Relaxed structures: LaPt4Ni

In LaPt4Ni, one Pt atom in 24 (6-fold site) was replaced by Ga or Ir. All runs used one cell of 36 atoms, in which the atoms and the lattice relaxed.

LaPt4Ni (P-31m), relaxed in r2SCAN:
{"group": "P-31m", "cell": {"a": 5.389, "c": 8.46}, "sites": [["La", "1a", 0, 0, 0], ["La", "1b", 0, 0, 0.5], ["Ni", "2c", "1/3", "2/3", 0], ["Pt", "2d", "1/3", "2/3", 0.5], ["Pt", "6k", 0, 0.4996, 0.7645]]}

LaPt4Ni (P-31m), relaxed in PBEsol:
{"group": "P-31m", "cell": {"a": 5.346, "c": 8.419}, "sites": [["La", "1a", 0, 0, 0], ["La", "1b", 0, 0, 0.5], ["Ni", "2c", "1/3", "2/3", 0], ["Pt", "2d", "1/3", "2/3", 0.5], ["Pt", "6k", 0, 0.4997, 0.7635]]}

LaPt4Ni (P-31m), relaxed in HSE06:
{"group": "P-31m", "cell": {"a": 5.375, "c": 8.454}, "sites": [["La", "1a", 0, 0, 0], ["La", "1b", 0, 0, 0.5], ["Ni", "2c", "1/3", "2/3", 0], ["Pt", "2d", "1/3", "2/3", 0.5], ["Pt", "6k", 0, 0.4987, 0.2353]]}

Ga substituting for Pt (6-fold site) in LaPt4Ni (P-31m), 1 in 24, relaxed in r2SCAN:
{"group": "R32", "cell": {"a": 9.361, "c": 25.25}, "sites": [["Ga", "3a", 0, 0, 0], ["La", "9d", 0, 0.6505, 0], ["La", "9e", 0, 0.6674, 0.5], ["Ni", "3b", 0, 0, 0.5], ["Ni", "6c", 0, 0, 0.1665], ["Ni", "9e", 0, 0.3333, 0.5], ["Pt", "6c", 0, 0, 0.3335], ["Pt", "9d", 0, 0.3245, 0], ["Pt", "18f", 0.0007, 0.1677, 0.5786], ["Pt", "18f", 0.0009, 0.1653, 0.913], ["Pt", "18f", 0.0015, 0.1676, 0.7547]]}

Ga substituting for Pt (6-fold site) in LaPt4Ni (P-31m), 1 in 24, relaxed in PBEsol:
{"group": "R32", "cell": {"a": 9.287, "c": 25.132}, "sites": [["Ga", "3a", 0, 0, 0], ["La", "9d", 0, 0.653, 0], ["La", "9e", 0, 0.6672, 0.5], ["Ni", "3b", 0, 0, 0.5], ["Ni", "6c", 0, 0, 0.1663], ["Ni", "9e", 0, 0.3332, 0.5], ["Pt", "6c", 0, 0, 0.3334], ["Pt", "9d", 0, 0.3274, 0], ["Pt", "18f", 0.0006, 0.1675, 0.5789], ["Pt", "18f", 0.0008, 0.1657, 0.9134], ["Pt", "18f", 0.0011, 0.1673, 0.7545]]}

Ga substituting for Pt (6-fold site) in LaPt4Ni (P-31m), 1 in 24, relaxed in HSE06:
{"group": "R32", "cell": {"a": 9.337, "c": 25.253}, "sites": [["Ga", "3a", 0, 0, 0], ["La", "9d", 0, 0.6499, 0], ["La", "9e", 0, 0.667, 0.5], ["Ni", "3b", 0, 0, 0.5], ["Ni", "6c", 0, 0, 0.1664], ["Ni", "9e", 0, 0.3304, 0.5], ["Pt", "6c", 0, 0, 0.3338], ["Pt", "9d", 0, 0.3254, 0], ["Pt", "18f", 0.0001, 0.1676, 0.4215], ["Pt", "18f", 0.0014, 0.1655, 0.9135], ["Pt", "18f", 0.0034, 0.1683, 0.7547]]}

Ir substituting for Pt (6-fold site) in LaPt4Ni (P-31m), 1 in 24, relaxed in r2SCAN:
{"group": "R32", "cell": {"a": 9.329, "c": 25.353}, "sites": [["Ir", "3a", 0, 0, 0], ["La", "9d", 0, 0.6696, 0], ["La", "9e", 0, 0.6661, 0.5], ["Ni", "3b", 0, 0, 0.5], ["Ni", "6c", 0, 0, 0.1659], ["Ni", "9e", 0, 0.333, 0.5], ["Pt", "6c", 0, 0, 0.3332], ["Pt", "9d", 0, 0.3376, 0], ["Pt", "18f", 0.0004, 0.1668, 0.5784], ["Pt", "18f", 0.0004, 0.1666, 0.9134], ["Pt", "18f", 0.0005, 0.1668, 0.7552]]}

Ir substituting for Pt (6-fold site) in LaPt4Ni (P-31m), 1 in 24, relaxed in PBEsol:
{"group": "R32", "cell": {"a": 9.256, "c": 25.235}, "sites": [["Ir", "3a", 0, 0, 0], ["La", "9d", 0, 0.6689, 0], ["La", "9e", 0, 0.6662, 0.5], ["Ni", "3b", 0, 0, 0.5], ["Ni", "6c", 0, 0, 0.1661], ["Ni", "9e", 0, 0.3332, 0.5], ["Pt", "6c", 0, 0, 0.3333], ["Pt", "9d", 0, 0.3366, 0], ["Pt", "18f", 0.0002, 0.1668, 0.5787], ["Pt", "18f", 0.0003, 0.1666, 0.9136], ["Pt", "18f", 0.0005, 0.1668, 0.7548]]}

Ir substituting for Pt (6-fold site) in LaPt4Ni (P-31m), 1 in 24, relaxed in HSE06:
{"group": "R32", "cell": {"a": 9.302, "c": 25.345}, "sites": [["Ir", "3b", 0, 0, 0.5], ["La", "9d", 0, 0.666, 0], ["La", "9e", 0, 0.6697, 0.5], ["Ni", "3a", 0, 0, 0], ["Ni", "6c", 0, 0, 0.3341], ["Ni", "9d", 0, 0.3319, 0], ["Pt", "6c", 0, 0, 0.1668], ["Pt", "9e", 0, 0.3386, 0.5], ["Pt", "18f", 0.0003, 0.1666, 0.4138], ["Pt", "18f", 0.0005, 0.1669, 0.0784], ["Pt", "18f", 0.0011, 0.1672, 0.2552]]}
